Relaxed point defects in Al2C (P63/mmc)

Each is one defect in a periodic cell, named by the atoms that it adds and removes. Nearby atoms may have rearranged, and its site needn't be the most stable one. Unless it was free, the lattice is the bulk crystal's, which may come from another functional.

One Al vacancy (Al47C24, charge -1), loosely relaxed in r2SCAN:
71
Lattice="-9.3653 -5.4071 0 0 -10.8142 0 -6.2436 0 9.3295" pbc="T T T"
C -9.357 -10.835 0.002
C -3.11 -10.81 0.018
C -7.806 -8.139 0.002
C -4.707 -8.102 0.001
C -6.257 -5.402 0.006
Al -7.784 -11.769 1
Al -4.672 -11.714 1.017
Al -9.362 -9.043 1.018
Al -6.24 -9.021 1.016
Al -3.087 -8.975 0.993
Al -1.561 -6.369 0.99
Al -7.855 -6.297 0.987
Al -4.704 -6.308 1.021
Al -6.274 -3.576 0.989
Al -3.122 -3.608 0.991
Al -1.508 -0.899 0.983
Al -10.919 -11.697 3.618
Al -7.798 -11.677 3.633
Al -4.697 -11.705 3.648
Al -9.36 -9.012 3.635
Al -3.16 -9.017 3.634
Al -10.947 -6.322 3.611
Al -7.785 -6.319 3.63
Al -4.703 -6.319 3.638
Al -6.221 -3.614 3.617
Al -3.13 -3.601 3.618
Al -9.368 -14.405 3.744
Al -6.247 -9.009 3.675
C -7.81 -13.522 4.633
C -10.935 -8.114 4.641
C -9.372 -5.391 4.63
C -3.12 -5.4 4.637
C -10.923 -13.521 4.653
C -9.365 -10.81 4.667
C -6.247 -10.812 4.702
C -7.812 -8.102 4.677
C -4.686 -8.106 4.688
C -6.243 -5.403 4.672
C -4.675 -2.705 4.654
C -3.125 -0.004 4.66
Al -12.49 -12.593 5.675
Al -9.358 -12.59 5.697
Al -10.925 -9.907 5.686
Al -7.816 -9.906 5.737
Al -4.674 -9.909 5.745
Al -12.484 -7.217 5.689
Al -9.387 -7.215 5.673
Al -6.246 -7.205 5.744
Al -10.945 -4.518 5.68
Al -7.793 -4.515 5.692
Al -4.675 -4.506 5.683
Al -6.229 -1.821 5.676
Al -12.441 -12.582 8.282
Al -9.343 -12.597 8.314
Al -14.038 -9.943 8.323
Al -10.905 -9.893 8.32
Al -12.511 -7.202 8.318
Al -9.416 -7.188 8.277
Al -10.954 -4.5 8.321
Al -7.804 -4.541 8.317
Al -6.248 -1.872 8.278
Al -14.148 -15.259 8.423
Al -7.711 -9.85 8.439
Al -6.239 -7.331 8.429
C -7.899 -8.059 9.245
C -6.249 -0.116 9.225
C -13.951 -13.465 9.254
C -10.903 -13.508 9.309
C -12.461 -10.802 9.328
C -9.385 -5.402 9.328
C -7.805 -2.736 9.319

One Al vacancy (Al47C24, charge -3), relaxed in r2SCAN:
71
Lattice="-9.3653 -5.4071 0 0 -10.8142 0 -6.2436 0 9.3295" pbc="T T T"
C -9.363 -10.838 0.016
C -6.213 -10.802 0.019
C -3.096 -10.81 0
C -7.8 -8.142 0.015
C -4.706 -8.105 0.013
C -6.259 -5.398 0.005
C -3.143 -5.403 0.007
C -4.657 -2.688 0.012
C -1.557 -2.739 0.005
Al -7.796 -11.794 1.005
Al -4.65 -11.707 1.025
Al -9.361 -9.036 1.026
Al -6.239 -9.02 1.031
Al -3.049 -8.988 1.007
Al -1.561 -6.391 1
Al -7.872 -6.281 0.997
Al -4.698 -6.308 1.024
Al -6.307 -3.571 0.99
Al -3.117 -3.613 1.011
Al -1.489 -0.877 0.99
Al -9.369 -14.419 3.575
Al -10.932 -11.728 3.62
Al -7.816 -11.72 3.632
Al -4.683 -11.698 3.649
Al -9.366 -9.006 3.647
Al -3.114 -9.007 3.632
Al -10.922 -6.283 3.615
Al -7.822 -6.299 3.63
Al -4.695 -6.318 3.646
Al -6.274 -3.612 3.614
Al -3.13 -3.604 3.625
Al -6.25 -9.006 3.666
C -10.94 -8.109 4.647
C -3.127 -5.397 4.648
C -4.683 -2.706 4.644
C -10.937 -13.506 4.661
C -9.369 -10.817 4.671
C -6.246 -10.817 4.679
C -7.816 -8.104 4.679
C -4.687 -8.104 4.683
C -12.483 -5.399 4.68
C -9.372 -5.41 4.668
C -6.251 -5.403 4.669
C -7.805 -2.706 4.668
Al -12.476 -12.594 5.681
Al -9.367 -12.635 5.684
Al -10.932 -9.913 5.688
Al -7.801 -9.911 5.729
Al -4.681 -9.903 5.731
Al -12.486 -7.209 5.686
Al -9.391 -7.205 5.682
Al -6.255 -7.2 5.731
Al -10.911 -4.485 5.686
Al -7.824 -4.499 5.687
Al -4.688 -4.506 5.686
Al -6.238 -1.828 5.675
Al -12.421 -12.57 8.279
Al -9.337 -12.609 8.321
Al -14.042 -9.947 8.333
Al -10.901 -9.894 8.327
Al -12.518 -7.203 8.331
Al -9.423 -7.189 8.282
Al -10.944 -4.479 8.325
Al -7.806 -4.544 8.327
Al -6.239 -1.881 8.272
Al -14.16 -15.255 8.405
Al -7.688 -9.852 8.409
Al -6.244 -7.332 8.413
C -13.935 -13.45 9.206
C -7.906 -8.059 9.228
C -6.242 -0.135 9.209

One Al vacancy (Al47C24, charge -2, atomic moments summing to 0.3 μB), relaxed in r2SCAN:
71
Lattice="-9.3653 -5.4071 0 0 -10.8142 0 -6.2436 0 9.3295" pbc="T T T"
C -9.362 -10.835 0.011
C -6.216 -10.803 0.011
C -3.105 -10.808 0.013
C -7.804 -8.142 0.009
C -4.707 -8.101 0.008
C -6.26 -5.4 0.008
C -3.145 -5.399 0.006
C -1.559 -2.736 0.004
Al -7.79 -11.78 1.002
Al -4.662 -11.71 1.025
Al -9.361 -9.04 1.025
Al -6.239 -9.02 1.025
Al -3.073 -8.978 0.997
Al -1.566 -6.376 0.994
Al -7.864 -6.293 0.991
Al -4.702 -6.306 1.024
Al -6.289 -3.572 0.99
Al -3.119 -3.609 1.007
Al -1.5 -0.888 0.986
Al -10.922 -11.71 3.619
Al -7.809 -11.698 3.633
Al -4.69 -11.703 3.645
Al -9.362 -9.009 3.642
Al -3.137 -9.014 3.632
Al -10.937 -6.303 3.617
Al -7.8 -6.312 3.633
Al -4.696 -6.317 3.641
Al -6.245 -3.617 3.615
Al -3.129 -3.602 3.618
Al -9.367 -14.418 3.661
Al -6.248 -9.007 3.668
C -7.809 -13.523 4.644
C -10.937 -8.11 4.643
C -9.371 -5.402 4.649
C -3.121 -5.399 4.64
C -4.681 -2.707 4.645
C -10.923 -13.518 4.65
C -9.367 -10.811 4.671
C -6.248 -10.816 4.686
C -7.812 -8.104 4.677
C -4.682 -8.107 4.682
C -6.244 -5.406 4.67
C -3.124 0.001 4.668
Al -12.474 -12.596 5.673
Al -9.36 -12.612 5.688
Al -10.93 -9.907 5.687
Al -7.806 -9.908 5.737
Al -4.681 -9.907 5.735
Al -12.489 -7.215 5.684
Al -9.387 -7.208 5.676
Al -6.247 -7.208 5.738
Al -10.93 -4.504 5.684
Al -7.804 -4.509 5.688
Al -4.677 -4.506 5.684
Al -6.238 -1.827 5.672
Al -12.43 -12.578 8.278
Al -9.339 -12.603 8.321
Al -14.04 -9.946 8.326
Al -10.905 -9.894 8.325
Al -12.515 -7.202 8.324
Al -9.421 -7.182 8.279
Al -10.951 -4.49 8.322
Al -7.807 -4.539 8.323
Al -6.246 -1.876 8.275
Al -14.157 -15.255 8.42
Al -7.7 -9.849 8.424
Al -6.242 -7.332 8.424
C -13.94 -13.454 9.229
C -7.908 -8.054 9.235
C -6.246 -0.126 9.22
C -10.902 -2.69 9.328

One interstitial Al atom (Al49C24, charge +1), loosely relaxed in r2SCAN:
73
Lattice="-9.3653 -5.4071 0 0 -10.8142 0 -6.2436 0 9.3295" pbc="T T T"
C -7.805 -13.564 0.161
C -9.32 -5.399 0.151
C -6.28 -5.381 0.166
Al -7.794 -11.692 1.038
Al -4.643 -11.679 0.96
Al -9.382 -9.075 0.962
Al -6.226 -9.071 0.966
Al -3.172 -9.012 0.968
Al -4.664 -6.32 1.04
Al -1.592 -6.267 0.967
Al -3.067 -3.594 0.961
Al -1.578 -0.918 1.033
Al -9.742 -14.151 1.147
Al -5.832 -3.351 1.137
Al -7.85 -6.815 1.151
Al -7.786 -4.536 1.591
Al -10.919 -11.74 3.605
Al -7.801 -11.676 3.625
Al -4.699 -11.727 3.617
Al -9.354 -8.984 3.611
Al -6.257 -8.985 3.617
Al -3.106 -9.012 3.621
Al -10.963 -6.313 3.631
Al -4.658 -6.324 3.628
Al -3.156 -3.596 3.609
Al -9.364 -14.422 3.683
Al -7.806 -6.29 3.694
Al -6.253 -3.603 3.68
C -9.364 -10.796 4.626
C -6.24 -10.798 4.643
C -3.137 -10.813 4.643
C -10.943 -8.109 4.629
C -4.677 -8.118 4.639
C -3.115 -5.411 4.628
C -10.926 -13.518 4.681
C -7.804 -13.498 4.658
C -7.809 -8.099 4.676
C -9.387 -5.405 4.672
C -6.231 -5.413 4.666
C -4.69 -2.7 4.677
Al -10.927 -9.91 5.625
Al -12.491 -12.616 5.672
Al -9.366 -12.585 5.661
Al -7.797 -9.903 5.674
Al -4.682 -9.909 5.676
Al -12.494 -7.197 5.674
Al -9.39 -7.217 5.668
Al -6.212 -7.22 5.683
Al -10.962 -4.515 5.685
Al -7.803 -4.496 5.679
Al -4.663 -4.52 5.664
Al -6.245 -1.77 5.679
Al -9.306 -12.574 8.234
Al -14.043 -9.99 8.233
Al -10.924 -9.906 8.233
Al -9.42 -7.182 8.249
Al -14.052 -15.32 8.347
Al -12.512 -12.627 8.283
Al -7.767 -9.911 8.297
Al -12.496 -7.176 8.3
Al -6.219 -7.23 8.289
Al -10.962 -4.511 8.297
Al -7.802 -4.506 8.253
Al -6.235 -1.788 8.286
C -10.846 -13.469 9.19
C -14.046 -8.213 9.19
C -7.879 -8.069 9.215
C -12.475 -10.836 9.283
C -9.348 -10.797 9.283
C -10.945 -8.108 9.292
C -9.38 -5.393 9.285
C -6.247 -5.433 9.285
C -7.785 -2.701 9.283

One interstitial Al atom (Al49C24, charge +3), loosely relaxed in r2SCAN:
73
Lattice="-9.3653 -5.4071 0 0 -10.8142 0 -6.2436 0 9.3295" pbc="T T T"
C -6.246 -10.806 0.002
C -3.129 -10.811 0.006
C -4.686 -8.108 0.005
C -3.124 -5.401 0.002
C -0.005 -5.396 0.003
C -1.569 -2.701 0.004
Al -9.477 -14.343 0.858
Al -7.797 -6.438 0.864
Al -6.15 -3.534 0.856
Al -7.802 -11.706 1.018
Al -4.685 -11.697 1.017
Al -9.38 -9.02 1.019
Al -6.231 -9.021 1.018
Al -3.141 -9.017 1.016
Al -4.681 -6.308 1.017
Al -1.57 -6.291 1.018
Al -3.113 -3.606 1.02
Al -1.575 -0.903 1.022
Al -7.814 -4.517 2.323
Al -10.925 -11.7 3.647
Al -7.803 -11.71 3.649
Al -4.68 -11.704 3.645
Al -9.377 -9.019 3.648
Al -6.233 -9.022 3.645
Al -3.135 -9.017 3.646
Al -10.935 -6.315 3.642
Al -4.671 -6.307 3.645
Al -3.106 -3.611 3.648
Al -9.459 -14.344 3.8
Al -7.801 -6.435 3.805
Al -6.145 -3.547 3.808
C -10.941 -13.509 4.705
C -12.48 -10.815 4.661
C -9.365 -10.809 4.659
C -6.239 -10.81 4.662
C -10.926 -8.111 4.659
C -7.801 -8.137 4.713
C -4.675 -8.113 4.661
C -9.365 -5.406 4.672
C -6.236 -5.41 4.686
C -7.801 -2.694 4.691
C -4.659 -2.693 4.706
C -3.123 -0.002 4.661
Al -12.488 -12.609 5.675
Al -9.364 -12.561 5.727
Al -10.923 -9.911 5.688
Al -7.803 -9.929 5.681
Al -4.677 -9.916 5.684
Al -12.468 -7.201 5.681
Al -9.412 -7.238 5.724
Al -6.188 -7.24 5.717
Al -10.966 -4.53 5.71
Al -7.803 -4.506 5.712
Al -4.626 -4.527 5.729
Al -6.236 -1.747 5.719
Al -14.054 -15.316 8.283
Al -12.485 -12.552 8.261
Al -9.358 -12.6 8.313
Al -14.049 -9.918 8.313
Al -10.93 -9.904 8.305
Al -7.862 -9.932 8.27
Al -12.445 -7.228 8.267
Al -9.391 -7.193 8.312
Al -6.252 -7.141 8.275
Al -10.885 -4.521 8.273
Al -7.815 -4.495 8.31
Al -6.293 -1.822 8.286
C -14.053 -13.505 9.302
C -10.91 -13.5 9.286
C -6.247 -10.809 9.324
C -14.051 -8.133 9.284
C -7.835 -8.09 9.279
C -12.486 -5.403 9.314

One interstitial Al atom (Al49C24, charge -1), loosely relaxed in r2SCAN:
73
Lattice="-9.3653 -5.4071 0 0 -10.8142 0 -6.2436 0 9.3295" pbc="T T T"
C -9.352 -5.414 0.171
Al -9.357 -14.173 1.001
Al -7.803 -11.671 1.036
Al -4.717 -11.735 1.036
Al -9.369 -9.011 1.03
Al -6.214 -9.042 1.042
Al -3.116 -9.02 1.024
Al -7.587 -6.42 0.995
Al -4.638 -6.319 1.013
Al -1.559 -6.262 1.021
Al -6.243 -3.615 1.017
Al -3.148 -3.645 1.019
Al -1.775 -1.043 1.014
Al -9.367 -5.418 2.327
Al -10.938 -11.664 3.622
Al -7.797 -11.662 3.641
Al -4.729 -11.712 3.638
Al -9.369 -9.001 3.633
Al -6.209 -9.034 3.636
Al -3.127 -9.009 3.635
Al -4.651 -6.324 3.625
Al -6.253 -3.602 3.638
Al -3.154 -3.624 3.624
Al -9.361 -14.175 3.666
Al -11.149 -6.421 3.661
Al -7.593 -6.428 3.654
C -9.376 -5.393 4.487
C -10.933 -13.484 4.669
C -7.797 -13.485 4.684
C -12.49 -10.807 4.676
C -9.363 -10.788 4.683
C -6.247 -10.808 4.702
C -3.156 -10.817 4.693
C -10.951 -8.119 4.68
C -7.794 -8.121 4.682
C -4.67 -8.118 4.678
C -6.222 -5.413 4.673
C -4.704 -2.706 4.672
Al -9.37 -7.171 5.635
Al -10.914 -4.502 5.645
Al -7.83 -4.509 5.646
Al -12.484 -12.604 5.692
Al -9.376 -12.558 5.713
Al -10.934 -9.9 5.692
Al -7.786 -9.895 5.72
Al -4.688 -9.911 5.727
Al -12.531 -7.236 5.708
Al -6.2 -7.225 5.713
Al -4.68 -4.516 5.69
Al -6.251 -1.79 5.716
Al -14.062 -15.333 8.337
Al -12.491 -12.606 8.294
Al -9.409 -12.639 8.277
Al -14.036 -9.912 8.299
Al -10.918 -9.93 8.302
Al -12.445 -7.247 8.281
Al -9.348 -7.203 8.276
Al -6.237 -7.161 8.276
Al -10.921 -4.515 8.271
Al -7.811 -4.505 8.265
Al -6.235 -1.784 8.347
Al -7.774 -9.934 8.356
C -14.04 -13.49 9.314
C -12.483 -10.817 9.316
C -9.383 -10.835 9.316
C -14.026 -8.13 9.322
C -10.906 -8.123 9.312
C -7.81 -8.097 9.31
C -12.456 -5.415 9.299
C -9.361 -5.413 9.284
C -6.245 -5.388 9.308
C -10.941 -2.718 9.313
C -7.824 -2.726 9.297

One interstitial Al atom (Al49C24, charge +2, atomic moments summing to 0.3 μB), loosely relaxed in r2SCAN:
73
Lattice="-9.3653 -5.4071 0 0 -10.8142 0 -6.2436 0 9.3295" pbc="T T T"
C -7.804 -13.507 0.02
C -6.237 -10.807 0.005
C -3.129 -10.811 0.005
C -4.685 -8.11 0.006
C -9.374 -5.408 0.03
C -6.244 -5.408 0.03
C -0.003 -5.4 -0.001
C -1.566 -2.706 0
Al -9.507 -14.327 0.914
Al -7.804 -6.473 0.924
Al -6.109 -3.518 0.916
Al -7.798 -11.689 1.03
Al -4.68 -11.709 1.021
Al -9.375 -9.023 1.018
Al -6.239 -9.02 1.023
Al -3.139 -9.015 1.019
Al -4.665 -6.316 1.03
Al -1.564 -6.292 1.014
Al -3.109 -3.608 1.018
Al -1.587 -0.916 1.032
Al -7.813 -4.506 2.32
Al -10.93 -11.703 3.64
Al -7.804 -11.69 3.636
Al -4.68 -11.699 3.645
Al -9.375 -9.02 3.643
Al -6.232 -9.019 3.648
Al -3.136 -9.012 3.646
Al -10.951 -6.319 3.631
Al -4.658 -6.312 3.635
Al -3.114 -3.601 3.642
Al -9.504 -14.331 3.742
Al -6.111 -3.527 3.749
Al -7.796 -6.463 3.751
C -7.807 -13.509 4.64
C -9.371 -5.408 4.635
C -6.235 -5.407 4.649
C -10.953 -13.5 4.72
C -12.479 -10.807 4.658
C -9.367 -10.809 4.66
C -6.239 -10.809 4.667
C -3.125 -10.811 4.663
C -10.928 -8.112 4.657
C -7.805 -8.143 4.717
C -4.676 -8.112 4.664
C -4.655 -2.682 4.716
Al -12.498 -12.598 5.685
Al -9.36 -12.571 5.712
Al -10.922 -9.91 5.685
Al -7.803 -9.931 5.688
Al -4.679 -9.912 5.701
Al -12.466 -7.196 5.686
Al -9.402 -7.227 5.706
Al -6.195 -7.225 5.704
Al -10.958 -4.527 5.701
Al -7.808 -4.503 5.655
Al -4.642 -4.528 5.71
Al -6.25 -1.761 5.705
Al -14.055 -15.318 8.342
Al -12.493 -12.564 8.282
Al -9.35 -12.599 8.306
Al -14.045 -9.929 8.307
Al -10.927 -9.905 8.308
Al -7.845 -9.93 8.284
Al -12.453 -7.221 8.284
Al -9.39 -7.194 8.305
Al -6.237 -7.158 8.288
Al -10.9 -4.527 8.29
Al -7.808 -4.5 8.294
Al -6.287 -1.816 8.291
C -10.899 -13.501 9.273
C -14.052 -8.141 9.272
C -7.839 -8.09 9.273
C -9.364 -5.402 9.328

One interstitial C atom (Al48C25, charge +2), relaxed in r2SCAN:
73
Lattice="-9.3653 -5.4071 0 0 -10.8142 0 -6.2436 0 9.3295" pbc="T T T"
C -7.822 -13.553 0.016
C -4.682 -13.509 0.015
C -9.35 -10.817 0.025
C -6.242 -10.81 0.014
C -3.079 -10.824 0.033
C -4.681 -8.123 0.028
C -3.114 -5.414 0.03
C -1.528 -8.15 0.05
C -6.287 -5.418 0.051
C -1.545 -2.661 0.062
Al -9.355 -14.632 0.807
Al -7.976 -6.222 0.795
Al -1.376 -0.791 0.809
Al -7.801 -11.732 1.027
Al -4.681 -11.72 1.033
Al -9.34 -9.01 1.036
Al -6.247 -9.004 1.025
Al -3.123 -9.03 1.042
Al -6.243 -3.59 1.033
Al -4.697 -6.327 1.056
Al -1.526 -6.335 1.056
Al -3.125 -3.593 1.057
C -9.377 -5.414 2.331
Al -10.922 -11.724 3.636
Al -7.835 -11.725 3.602
Al -4.678 -11.725 3.607
Al -9.384 -9.002 3.619
Al -6.254 -8.971 3.601
Al -3.112 -8.99 3.626
Al -4.694 -6.298 3.629
Al -6.232 -3.611 3.625
Al -3.127 -3.601 3.63
Al -9.378 -14.609 3.862
Al -10.744 -6.205 3.858
Al -7.991 -6.19 3.85
C -7.836 -13.55 4.606
C -9.377 -10.807 4.634
C -6.252 -10.802 4.626
C -10.915 -8.069 4.633
C -7.824 -8.059 4.609
C -4.682 -8.094 4.633
C -12.444 -5.412 4.607
C -6.286 -5.406 4.635
C -3.118 -5.403 4.648
C -4.679 -2.706 4.646
C -10.909 -13.544 4.662
C -9.368 -5.402 5.139
Al -7.829 -9.894 5.606
Al -4.67 -9.893 5.598
Al -6.248 -1.817 5.602
Al -12.501 -12.605 5.679
Al -9.353 -12.591 5.683
Al -10.925 -9.918 5.679
Al -12.498 -7.207 5.667
Al -6.24 -7.215 5.67
Al -4.67 -4.496 5.68
Al -9.358 -7.307 5.833
Al -11.021 -4.465 5.839
Al -7.72 -4.443 5.837
Al -13.956 -15.275 8.151
Al -7.891 -9.857 8.158
Al -6.263 -1.899 8.151
Al -12.47 -12.606 8.309
Al -9.366 -12.623 8.325
Al -14.047 -9.923 8.311
Al -10.93 -9.907 8.312
Al -12.459 -7.212 8.31
Al -6.248 -7.199 8.314
Al -9.363 -7.239 8.384
Al -10.938 -4.496 8.389
Al -7.782 -4.495 8.389
C -6.243 -10.814 8.852
C -14.063 -8.078 9.328

One interstitial C atom (Al48C25, charge +4), loosely relaxed in r2SCAN:
73
Lattice="-9.3653 -5.4071 0 0 -10.8142 0 -6.2436 0 9.3295" pbc="T T T"
C -7.918 -13.705 0.014
C -6.269 -10.88 0.001
C -3.084 -10.822 0.002
C -4.686 -8.163 0.01
C -7.799 -8.097 0.023
C -6.134 -5.465 0.044
C -3.074 -5.374 0.007
C -4.685 -2.707 0.004
C -1.507 -2.651 0.005
Al -4.686 -11.748 1.024
Al -6.247 -9.065 1.034
Al -9.335 -9.001 1.045
Al -3.162 -9.029 1.001
Al -4.612 -6.346 1.047
Al -1.562 -6.242 1.016
Al -7.84 -11.658 1.076
Al -7.654 -6.346 1.09
Al -6.127 -3.703 1.086
Al -3.075 -3.581 1.062
Al -1.594 -0.905 1.076
Al -9.782 -14.113 1.396
Al -4.708 -11.757 3.592
Al -6.323 -8.997 3.594
Al -3.091 -8.985 3.606
Al -4.713 -6.289 3.637
Al -10.944 -11.733 3.669
Al -7.848 -11.73 3.668
Al -9.406 -9.023 3.653
Al -10.917 -6.322 3.659
Al -7.837 -6.294 3.675
Al -6.269 -3.605 3.678
Al -3.139 -3.603 3.661
Al -9.392 -14.424 3.823
C -6.278 -10.813 4.62
C -3.133 -10.823 4.56
C -7.837 -8.11 4.647
C -4.714 -8.106 4.599
C -10.962 -13.522 4.741
C -9.394 -10.819 4.668
C -10.949 -8.11 4.683
C -9.389 -5.41 4.719
C -6.263 -5.405 4.677
C -3.148 -5.412 4.66
C -7.819 -2.701 4.698
C -4.702 -2.697 4.669
Al -4.715 -9.905 5.47
Al -6.265 -7.223 5.648
Al -12.544 -12.62 5.661
Al -9.392 -12.586 5.724
Al -10.956 -9.92 5.681
Al -7.828 -9.91 5.652
Al -12.518 -7.182 5.657
Al -9.384 -7.227 5.694
Al -11.019 -4.536 5.697
Al -7.787 -4.513 5.72
Al -4.695 -4.495 5.68
Al -6.251 -1.781 5.664
Al -13.333 -4.897 7.758
Al -7.889 -9.829 8.241
Al -6.36 -7.17 8.233
Al -12.427 -12.625 8.259
Al -9.33 -12.595 8.306
Al -14.044 -9.926 8.291
Al -10.928 -9.948 8.286
Al -12.44 -7.311 8.337
Al -9.387 -7.192 8.299
Al -7.766 -4.466 8.304
Al -6.183 -1.844 8.268
Al -10.808 -4.493 8.353
C -14.757 -14.916 9.211
C -15.488 -16.05 9.306
C -15.582 -10.833 9.308
C -7.858 -8.072 9.305

One interstitial C atom (Al48C25, charge -2), loosely relaxed in r2SCAN:
73
Lattice="-9.3653 -5.4071 0 0 -10.8142 0 -6.2436 0 9.3295" pbc="T T T"
C -9.354 -10.818 0.006
C -4.676 -8.113 0.022
C -3.12 -5.411 0.018
C -1.552 -2.696 0.01
C -1.508 -8.148 0.074
Al -9.188 -14.513 0.916
Al -4.695 -11.761 1.02
Al -7.792 -11.728 1.018
Al -9.321 -8.988 1.036
Al -6.271 -8.995 1.035
Al -3.122 -9.038 1.033
Al -4.709 -6.296 1.04
Al -1.532 -6.318 1.043
Al -7.828 -6.154 1.031
Al -6.358 -3.641 1.041
Al -3.166 -3.589 1.03
Al -1.547 -0.911 1.01
C -8.044 -4.487 2.342
Al -4.706 -11.764 3.632
Al -10.911 -11.708 3.624
Al -7.807 -11.712 3.641
Al -9.358 -8.979 3.633
Al -6.288 -8.971 3.615
Al -3.124 -9.021 3.622
Al -4.716 -6.291 3.621
Al -7.844 -6.146 3.639
Al -6.373 -3.641 3.62
Al -3.168 -3.589 3.638
Al -10.932 -6.309 3.662
Al -9.198 -14.508 3.754
C -10.878 -13.545 4.597
C -4.686 -8.102 4.645
C -3.117 -5.405 4.647
C -9.367 -10.797 4.662
C -6.253 -10.807 4.654
C -3.125 -10.817 4.654
C -10.926 -8.101 4.674
C -7.822 -8.077 4.662
C -6.241 -5.398 4.711
C -4.683 -2.705 4.702
C -9.383 -5.418 4.822
C -7.791 -2.681 4.779
Al -12.484 -12.606 5.647
Al -4.685 -9.914 5.629
Al -9.359 -12.588 5.694
Al -10.934 -9.904 5.676
Al -7.809 -9.895 5.679
Al -12.487 -7.207 5.705
Al -9.356 -7.224 5.721
Al -6.262 -7.203 5.672
Al -10.942 -4.499 5.706
Al -4.685 -4.505 5.679
Al -6.216 -1.799 5.703
Al -7.768 -4.499 5.808
Al -14.001 -15.334 8.186
Al -12.459 -12.615 8.271
Al -9.357 -12.605 8.296
Al -14.039 -9.929 8.297
Al -10.935 -9.912 8.319
Al -7.805 -9.911 8.295
Al -12.484 -7.206 8.321
Al -6.242 -7.205 8.294
Al -10.934 -4.486 8.315
Al -6.216 -1.814 8.289
Al -9.361 -7.216 8.352
Al -7.795 -4.493 8.368
C -14.02 -13.503 9.205
C -6.251 -10.83 9.193
C -10.919 -13.51 9.284
C -12.481 -10.821 9.325
C -9.365 -10.815 9.326
C -14.039 -8.107 9.31
C -12.484 -5.397 9.285

One interstitial C atom (Al48C25, charge -4), relaxed in r2SCAN:
73
Lattice="-9.3653 -5.4071 0 0 -10.8142 0 -6.2436 0 9.3295" pbc="T T T"
C -9.352 -10.827 0.011
C -6.231 -10.818 0.005
C -4.669 -8.119 0.011
C -1.532 -8.136 0.012
C -3.113 -5.419 0.019
C -1.549 -2.708 0.001
Al -9.228 -14.518 1.045
Al -4.677 -11.756 1.025
Al -7.791 -11.739 1.034
Al -9.329 -8.989 1.038
Al -6.259 -8.99 1.029
Al -3.079 -9.033 1.041
Al -1.528 -6.352 1.045
Al -4.705 -6.304 1.039
Al -7.802 -6.172 1.028
Al -6.353 -3.684 1.036
Al -3.155 -3.6 1.04
Al -1.525 -0.907 1.032
C -7.822 -4.526 2.335
Al -9.258 -14.49 3.631
Al -10.931 -11.738 3.636
Al -7.826 -11.725 3.628
Al -4.702 -11.737 3.623
Al -9.373 -8.967 3.624
Al -6.278 -8.959 3.617
Al -3.09 -8.988 3.629
Al -10.917 -6.272 3.631
Al -4.718 -6.286 3.627
Al -7.823 -6.147 3.631
Al -6.375 -3.674 3.624
Al -3.171 -3.585 3.631
C -6.259 -10.801 4.645
C -10.936 -13.499 4.688
C -9.377 -10.797 4.655
C -3.126 -10.801 4.664
C -10.941 -8.098 4.666
C -7.826 -8.074 4.658
C -4.698 -8.093 4.65
C -6.242 -5.4 4.748
C -3.133 -5.391 4.655
C -7.817 -2.684 4.745
C -4.704 -2.699 4.679
C -9.384 -5.396 4.767
Al -4.689 -9.896 5.638
Al -12.514 -12.591 5.688
Al -9.382 -12.603 5.697
Al -10.937 -9.906 5.676
Al -7.815 -9.894 5.67
Al -12.492 -7.199 5.687
Al -9.372 -7.202 5.694
Al -6.268 -7.201 5.688
Al -10.929 -4.47 5.697
Al -4.695 -4.495 5.695
Al -6.237 -1.794 5.683
Al -7.811 -4.481 5.775
Al -14.033 -15.321 8.222
Al -12.48 -12.619 8.298
Al -9.348 -12.613 8.299
Al -14.04 -9.933 8.305
Al -10.916 -9.919 8.316
Al -7.79 -9.908 8.3
Al -12.48 -7.223 8.296
Al -9.357 -7.221 8.326
Al -6.244 -7.232 8.312
Al -10.911 -4.496 8.305
Al -6.216 -1.812 8.294
Al -7.791 -4.508 8.354
C -6.242 -10.829 9.232
C -12.47 -5.418 9.24
C -14.033 -13.515 9.256
C -10.923 -13.52 9.3
C -9.354 -10.821 9.324
C -14.038 -8.114 9.308

One interstitial C atom (Al48C25, charge +1, atomic moments summing to 0.3 μB), loosely relaxed in r2SCAN:
73
Lattice="-9.3653 -5.4071 0 0 -10.8142 0 -6.2436 0 9.3295" pbc="T T T"
C -7.814 -13.552 0.009
C -9.35 -10.827 0.026
C -6.236 -10.815 0.004
C -3.08 -10.818 0.023
C -4.688 -8.117 0.028
C -1.535 -8.147 0.039
C -6.278 -5.412 0.034
C -3.113 -5.412 0.021
C -4.674 -2.694 0.018
C -1.539 -2.67 0.047
Al -7.958 -6.235 0.843
Al -1.381 -0.799 0.827
Al -9.359 -14.617 0.851
Al -7.793 -11.735 1.026
Al -4.676 -11.716 1.029
Al -9.34 -9.012 1.031
Al -6.254 -9.01 1.025
Al -3.122 -9.026 1.037
Al -6.245 -3.599 1.031
Al -4.696 -6.315 1.051
Al -1.536 -6.337 1.053
Al -3.115 -3.598 1.051
C -9.411 -5.431 2.33
Al -10.933 -11.725 3.637
Al -7.823 -11.725 3.606
Al -4.677 -11.714 3.611
Al -9.382 -9.004 3.622
Al -6.261 -8.978 3.605
Al -3.114 -8.99 3.632
Al -4.698 -6.29 3.631
Al -6.242 -3.61 3.627
Al -3.122 -3.6 3.632
Al -9.382 -14.592 3.818
Al -10.755 -6.207 3.839
Al -7.979 -6.203 3.803
C -7.83 -13.546 4.62
C -9.377 -10.814 4.634
C -6.25 -10.803 4.637
C -10.912 -8.073 4.641
C -7.826 -8.069 4.621
C -4.691 -8.09 4.632
C -12.45 -5.404 4.62
C -6.283 -5.399 4.645
C -4.676 -2.699 4.642
C -10.92 -13.538 4.668
C -3.123 -5.398 4.657
C -9.363 -5.401 5.12
Al -7.83 -9.899 5.615
Al -4.673 -9.889 5.611
Al -6.244 -1.814 5.613
Al -12.506 -12.603 5.681
Al -9.357 -12.603 5.679
Al -10.921 -9.916 5.68
Al -12.493 -7.199 5.669
Al -6.251 -7.207 5.669
Al -4.675 -4.49 5.679
Al -9.355 -7.293 5.82
Al -11.003 -4.465 5.828
Al -7.734 -4.452 5.822
Al -13.967 -15.284 8.165
Al -7.874 -9.862 8.171
Al -6.252 -1.886 8.163
Al -12.466 -12.612 8.311
Al -9.356 -12.621 8.323
Al -14.047 -9.927 8.308
Al -10.927 -9.903 8.312
Al -12.472 -7.207 8.312
Al -6.246 -7.21 8.317
Al -9.367 -7.236 8.375
Al -10.933 -4.494 8.377
Al -7.778 -4.5 8.376
C -6.236 -10.813 8.871
C -14.063 -8.09 9.322
